Relaxed structures: amorphous Si95Mg5 oxynitride with 16% N

A learned potential made each cell by melting and quenching, and DFT then relaxed it at 0 K.

A cell of the glass, with its volume free (Mg2N10O53Si33), relaxed in r2SCAN+rVV10:
98
Lattice="10.9128 0 0 0 10.9128 0 0 0 10.9128" pbc="T T T"
O 0.528 3.122 0.179
N 8.776 4.364 0.179
Si 9.632 5.733 0.64
O 5.68 10.58 0.623
Si 5.123 9.059 0.84
O 6.17 2.403 1.121
O 6.277 7.931 1.11
Si 5.466 0.957 1.594
O 1.623 9.94 1.559
O 3.89 1.313 1.742
N 8.723 6.73 1.716
Si 0.302 3.392 1.76
N 10.898 5.172 1.844
Mg 8.094 3.284 1.868
O 3.765 3.934 2.218
Si 7.455 7.781 2.214
O 4.242 9.116 2.179
N 9.954 2.374 2.407
O 1.594 2.706 2.5
O 7.881 9.337 2.516
Si 3.18 2.469 2.646
O 0.333 7.98 2.589
O 3.771 6.527 2.771
O 6.32 0.616 2.932
Si 1.139 9.371 2.96
Si 0.337 6.409 3.052
Si 10.154 0.99 3.269
Si 8.746 6.081 3.28
Si 3.736 8.074 3.29
Si 4.063 5.033 3.373
O 8.111 4.562 3.53
Si 7.429 10.51 3.542
O 5.625 4.783 3.677
N 7.314 6.94 3.764
O 2.374 8.774 3.837
N 0.446 10.779 3.821
O 8.746 0.488 3.851
O 1.605 6.087 3.967
O 3.579 1.998 4.132
O 10.045 6.322 4.165
Si 6.867 5.411 4.405
O 4.818 8.053 4.45
N 3.415 4.515 4.873
O 6.85 9.846 4.868
O 0.732 3.904 5.201
Si 1.864 5.1 5.208
Si 5.606 9.015 5.449
Si 3.82 2.895 5.492
Si 0.534 10.801 5.612
O 7.19 5.204 5.954
O 10.383 9.66 6.014
O 4.581 10.121 6.008
O 0.17 1.454 6.068
O 5.174 2.568 6.207
O 1.96 10.366 6.226
Si 0.965 2.856 6.443
O 2.542 2.541 6.462
O 6.076 7.925 6.516
O 1.848 5.842 6.644
Si 3.34 10.175 7.029
O 8.29 8.911 7.4
Si 9.855 9.304 7.536
Si 7.197 5.15 7.58
O 0.679 3.819 7.766
Si 7.015 8.085 7.814
O 3.662 0.552 7.93
O 7.516 0.996 7.888
Mg 5.698 1.728 7.858
O 5.731 4.59 7.995
O 3.408 8.86 7.995
Si 1.714 5.08 8.082
O 10.625 7.971 8.074
O 8.421 4.284 8.182
O 7.408 6.598 8.269
Si 8.953 0.889 8.496
N 10.068 10.638 8.47
O 3.133 4.467 8.586
O 4.448 6.648 8.923
O 6.008 8.797 8.881
Si 4.569 5.059 9.034
Si 4.471 8.236 9.056
O 1.656 1.841 9.166
O 1.321 6.212 9.157
Si 3.151 1.167 9.379
N 9.617 2.188 9.395
Si 0.325 7.461 9.472
Si 8.536 3.529 9.648
N 4.554 1.973 9.75
O 7.033 2.869 9.744
Si 0.279 1.875 10.069
O 1.003 8.731 10.235
O 2.75 10.775 10.284
O 10.126 6.764 10.412
Si 5.608 2.964 10.516
O 5.076 4.523 10.499
O 4.139 8.564 10.592
O 0.266 0.454 10.897
Si 1.38 10.17 10.895

A cell of the glass, with its volume free (Mg2N10O53Si33), relaxed in r2SCAN+rVV10:
98
Lattice="11.0202 0 0 0 11.0202 0 0 0 11.0202" pbc="T T T"
O 1.159 2.55 0.381
O 9.486 0.208 0.545
N 1.52 5.196 0.711
O 7.782 7.505 0.718
Si 2.297 6.699 0.99
O 3.433 1.371 1.094
O 1.267 8.042 1.089
Si 0.793 3.789 1.386
N 7.469 4.636 1.408
O 10.244 4.143 1.514
O 2.962 9.995 2.03
O 0.356 10.284 2.019
Si 9.762 10.687 2.059
Si 1.527 9.266 2.223
Si 8.918 4.714 2.276
O 3.251 6.823 2.271
Si 8.216 7.874 2.254
Si 3.503 0.465 2.429
N 8.9 9.327 2.457
O 1.443 3.529 2.821
Mg 6.322 5.484 2.885
N 9.071 6.4 2.858
N 9.888 1.102 3.03
O 4.95 0.418 3.093
O 6.691 7.569 3.079
O 7.229 1.436 3.416
O 2.553 1.171 3.514
O 8.708 3.682 3.557
N 1.57 8.426 3.719
Si 8.668 2.067 3.777
Si 3.013 7.461 3.813
Si 2.013 2.612 4.019
O 4.308 8.412 3.99
Si 6.197 0.414 4.109
Si 5.9 8.413 4.295
O 6.555 9.87 4.294
Si 9.399 6.656 4.524
Si 10.616 1.042 4.614
O 3.222 3.512 4.621
N 5.504 5.198 4.745
O 2.96 6.197 4.809
O 0.774 2.121 4.935
O 10.096 8.09 4.93
Si 0.441 8.984 4.926
O 0.041 10.542 4.889
O 10.428 5.587 5.133
Si 3.91 4.879 5.227
O 9.252 1.702 5.295
O 8.037 6.291 5.312
O 6.084 0.962 5.62
O 6.033 7.693 5.742
Si 6.497 6.11 5.79
O 1.352 8.94 6.268
O 1.149 4.631 6.431
Si 10.889 5.527 6.662
O 3.687 4.655 6.862
Si 5.687 0.845 7.161
O 4.185 1.388 7.182
O 6.522 5.515 7.292
O 1.982 2.537 7.383
Si 2.267 4.1 7.415
O 0.365 6.905 7.385
Si 1.462 8.063 7.577
O 9.795 5.005 7.742
O 5.691 10.328 7.749
O 2.958 7.494 7.8
O 2.18 11.006 8.031
Si 2.886 1.425 8.077
O 6.503 1.811 8.185
Si 6.504 5.922 8.843
N 10.572 0.09 8.949
O 1.885 4.6 8.919
O 1.092 8.882 8.98
O 5.176 6.806 9.093
Si 1.061 10.597 9.132
Si 9.393 5.53 9.223
N 8.081 6.68 9.207
Si 3.764 7.556 9.219
Si 5.507 9.908 9.322
O 7.98 0.227 9.499
O 3.088 1.945 9.609
O 4.118 9.101 9.593
Si 6.793 1.276 9.702
O 6.68 8.92 9.805
O 6.347 4.687 9.867
O 10.855 6.185 9.892
Si 9.411 10.768 10.02
O 8.909 4.27 10.1
Si 1.458 5.584 10.068
O 5.539 0.293 10.151
Si 7.942 8.054 10.233
O 9.306 8.992 10.166
N 2.671 6.824 10.327
Mg 0.04 8.159 10.498
O 1.72 11.005 10.6
O 7.106 2.419 10.775
Si 7.452 4.011 10.875
Si 2.311 1.469 10.954

A cell of the glass, with its volume free (MgN10O54Si34), relaxed in r2SCAN+rVV10:
99
Lattice="11.1857 0 0 0 11.1857 0 0 0 11.1857" pbc="T T T"
O 9.802 9.172 0.001
O 3.41 0.639 0.1
Si 8.177 9.357 0.085
Si 8.868 3.306 0.449
N 7.827 11.037 0.452
O 2.557 4.661 0.699
N 1.328 2.207 0.889
N 5.288 9.937 0.921
Mg 6.093 5.088 1.079
Si 4.644 8.336 1.137
O 10.844 -0.001 1.279
O 0.998 8.988 1.268
Si 10.672 9.589 1.312
O 9.808 2.4 1.399
O 7.852 4.096 1.433
O 7.803 8.464 1.411
Si 11.147 1.516 1.679
Si 1.818 3.652 1.71
O 5.687 7.162 1.657
Si 6.593 10.946 1.706
O 3.42 8.528 2.174
O 5.917 1.137 2.32
O 0.438 4.239 2.309
Si 2.002 9.131 2.546
N 9.966 9.034 2.821
O 10.711 6.55 2.944
O 2.808 3.396 2.966
Si 8.227 8.83 3
Si 7.803 4.186 3.113
N 6.426 5.119 3.149
N 7.469 10.37 3.103
O 2.044 10.661 3.069
Si 6.14 6.721 3.194
O 0.298 1.476 3.286
Si 10.862 5.042 3.47
O 9.32 4.535 3.594
O 7.451 2.732 3.734
Si 10.935 7.939 3.711
Si 6.113 1.806 3.823
O 1.334 8.275 3.754
O 4.751 7.162 3.91
N 7.465 7.511 3.996
Si 1.344 0.519 4.095
O 4.83 2.605 4.348
Si 3.236 2.822 4.411
O 2.515 1.414 4.729
Si 7.873 11.045 4.683
O 0.656 5.143 4.777
O 6.505 0.699 4.955
O 8.465 9.568 5.121
O 10.422 7.841 5.245
O 0.561 10.935 5.295
Si 4.245 7.312 5.387
N 9.148 0.756 5.459
O 2.791 3.835 5.597
O 2.994 6.38 5.595
Si 7.402 6.891 5.669
Si 1.911 5.178 5.8
O 9.897 3.593 6.019
O 7.754 5.32 5.958
Si 9.39 8.702 6.141
O 4.081 8.766 6.066
O 5.803 7.129 6.251
Si 10.505 11.184 6.308
Si 9.326 2.106 6.508
O 8.354 7.638 6.753
Si 8.694 4.35 6.873
O 10.172 9.761 7.054
Si 5.283 8.653 7.211
O 8.039 2.862 7.251
O 1.368 5.478 7.287
N 10.582 1.275 7.418
N 6.411 9.776 7.377
O 9.286 5.073 8.198
O 4.634 7.893 8.482
Si 1.675 6.033 8.787
O 7.906 0.284 8.928
Si 6.765 10.3 8.894
Si 11.048 1.603 9.024
O 2.077 7.601 8.997
O 11.052 3.232 9.066
Si 10.341 4.644 9.377
O 2.979 5.292 9.354
O 1.3 1.048 9.553
O 0.283 5.778 9.572
Si 3.484 8.147 9.596
O 5.533 11.081 9.682
O 7.377 9.067 9.894
O 3.358 9.712 9.961
O 9.99 1.032 10.12
O 3.094 2.862 10.092
Si 8.377 0.883 10.356
Si 3.514 4.355 10.565
Si 2.264 1.649 10.731
O 7.914 2.402 10.691
O 9.575 4.478 10.79
Si 4.409 10.681 10.755
O 5.038 4.538 10.883
O 4.055 7.566 11.008

A cell of the glass, with its volume free (Mg2N10O53Si33), relaxed in r2SCAN+rVV10:
98
Lattice="11.0931 0 0 0 11.0931 0 0 0 11.0931" pbc="T T T"
O 2.892 3.286 0.341
N 7.705 4.856 0.301
N 4.435 10.006 0.334
Si 3.905 6.524 0.378
O 9.032 7.293 0.62
O 2.501 5.808 0.992
Si 0.557 9.342 1.137
O 2.101 8.985 1.328
O 5.976 3.366 1.636
Si 2.415 4.293 1.564
O 4.294 7.609 1.571
Si 3.695 9.134 1.59
O 0.156 10.877 1.592
Si 7.176 4.505 1.842
O 0.97 3.813 2.135
Si 9.413 7.556 2.201
N 10.63 8.686 2.37
O 4.641 1.333 2.481
O 6.592 5.815 2.611
Si 4.841 2.917 2.745
O 3.571 3.913 2.661
O 9.865 6.071 2.665
O 8.349 3.926 2.809
O 6.552 10.456 2.826
O 3.985 9.909 2.981
Si 10.625 10.305 3.029
O 10.168 1.851 3.14
N 8.032 8.064 3.179
Si 5.092 11.043 3.252
Si 0.267 2.982 3.378
Si 9.322 4.942 3.693
Si 7.724 9.69 3.7
Si 7.215 6.69 3.847
N 9.148 10.672 3.787
O 0.785 10.598 3.997
O 1.525 2.276 4.135
O 5.433 3.187 4.219
Si 9.171 1.255 4.413
N 10.599 4.138 4.408
O 7.484 1.292 4.599
O 8.277 5.753 4.661
O 5.101 0.359 4.845
O 5.983 6.921 4.888
O 6.982 9.482 5.149
O 2.808 9.482 5.393
Si 1.376 10.22 5.426
Si 6.375 0.922 5.678
Si 1.888 2.096 5.708
Si 4.878 3.23 5.732
Si 4.779 6.201 5.651
N 9.667 1.919 5.829
O 3.44 2.591 5.915
N 3.345 6.81 5.883
Si 10.404 3.389 5.985
O 0.333 9.087 6.004
O 1.681 0.552 6.173
O 5.124 4.743 6.224
Si 3.293 8.365 6.458
O 5.905 2.255 6.581
N 0.959 3.189 6.579
Si 6.369 9.401 6.637
O 4.852 8.885 6.848
O 9.822 4.595 6.963
O 6.54 11.05 7.042
Si 0.519 8.415 7.483
O 7.401 8.49 7.487
O 2.149 8.337 7.671
O 10.757 7.045 7.816
Si 0.906 3.269 8.242
Si 10.355 5.492 8.22
O 10.964 9.616 8.348
Mg 6.191 1.639 8.521
O 10.689 2.373 8.67
O 0.662 4.8 8.734
O 2.177 2.636 9.042
Si 7.399 8.484 9.114
O 3.782 10.287 9.102
O 6.836 3.307 9.337
N 9.191 5.251 9.478
O 6.02 9.199 9.48
O 8.678 9.278 9.652
Si 10.195 9.815 9.723
O 7.308 7.044 9.782
O 4.934 1.483 10.038
Si 8.185 3.892 10.047
Si 4.487 9.06 9.974
O 10.051 0.262 10.121
Si 10.298 1.834 10.136
O 3.823 7.593 10.16
Si 3.961 0.221 10.404
Si 1.984 2.23 10.611
O 8.951 2.568 10.594
Mg 5.242 3.51 10.682
Si 8.392 6.237 10.673
O 0.03 8.992 10.76
O 2.52 0.752 10.894
O 0.448 2.28 11.074
O 4.847 5.33 11.077

A cell of the glass, with its volume free (Mg2N10O53Si33), relaxed in r2SCAN+rVV10:
98
Lattice="10.9378 0 0 0 10.9378 0 0 0 10.9378" pbc="T T T"
Si 1.311 1.176 0.317
O 10.295 4.729 0.367
O 10.117 8.432 0.384
O 0.107 0.111 0.513
O 7.975 5.906 0.526
N 4.742 1.666 0.554
O 8.832 2.689 0.606
O 4.362 9.845 0.584
Si 10.382 3.17 0.764
Si 5.382 0.078 1.046
N 1.774 9.151 1.048
Si 0.075 9.551 1.132
O 4.167 4.364 1.214
O 5.605 6.696 1.28
Si 4.911 2.98 1.625
O 2.138 1.636 1.66
O 6.482 3.35 1.71
O 3.002 6.685 1.668
Si 7.182 6.695 1.71
Si 7.9 2.649 1.925
Si 4.364 5.845 1.909
O 7.765 8.214 1.925
Si 2.399 8.075 2.243
O 7.81 1.076 2.307
O 10.805 2.708 2.29
O 10.137 9.678 2.488
N 5.483 10.773 2.734
O 3.577 8.811 3.046
Si 8.814 8.854 3.005
Si 2.565 2.325 3.073
N 4.298 2.371 3.131
O 1.099 7.786 3.138
O 8.616 3.41 3.183
O 7.234 5.969 3.163
O 2.039 3.828 3.431
O 4.691 5.598 3.486
Si 9.951 2.634 3.703
O 9.428 7.573 3.788
Si 4.794 9.546 3.793
Si 7.997 0.605 3.882
Si 5.222 1.133 3.885
O 8.074 9.934 3.953
O 0.261 5.666 4.248
Si -0.001 7.239 4.192
O 9.465 1.204 4.289
O 1.958 1.381 4.253
Si 6.134 5.488 4.27
Si 1.066 4.345 4.635
O 4.153 0.108 4.707
N 6.702 1.376 4.715
O 6.462 3.986 4.693
O 10.832 3.261 4.882
N 5.536 8.78 4.964
O 2.045 9.776 5.008
Si 2.599 0.327 5.281
O 0.289 7.971 5.61
O 6.112 6.273 5.671
O 2.706 7.036 5.656
Si 6.389 2.771 5.755
Si 1.824 8.413 5.865
O 1.914 4.493 6.019
O 4.894 2.464 6.192
Si 5.856 7.786 6.205
O 2.619 0.9 6.777
Si 2.569 5.831 6.833
O 7.45 3.09 6.978
Mg 3.273 2.88 7.072
O 7.202 8.146 7.09
O 3.885 4.937 7.317
O 2.059 9.058 7.342
O 4.692 7.728 7.428
N 1.774 6.428 8.127
Mg 3.118 10.572 8.179
O 6.955 10.466 8.295
Si 7.247 8.88 8.512
Si 7.29 3.445 8.566
Si 1.814 7.967 8.614
O 6.007 4.381 8.797
Si 4.41 4.626 8.873
O 4.781 0.64 9.033
Si 4.631 7.633 9.066
N 3.6 3.151 9.214
O 0.442 8.602 9.19
O 8.715 8.861 9.154
O 7.078 2.013 9.308
O 8.502 4.25 9.298
Si 6.424 0.559 9.396
O 9.704 6.514 9.531
O 6.084 8.249 9.513
N 3.211 8.637 9.517
O 4.349 6.113 9.603
Si 9.965 8.073 9.76
Si 3.885 1.71 10.003
N 2.514 0.474 10.205
Si 9.062 5.32 10.397
O 0.537 2.491 10.715
Si 2.924 9.735 10.836
O 6.617 10.896 10.907
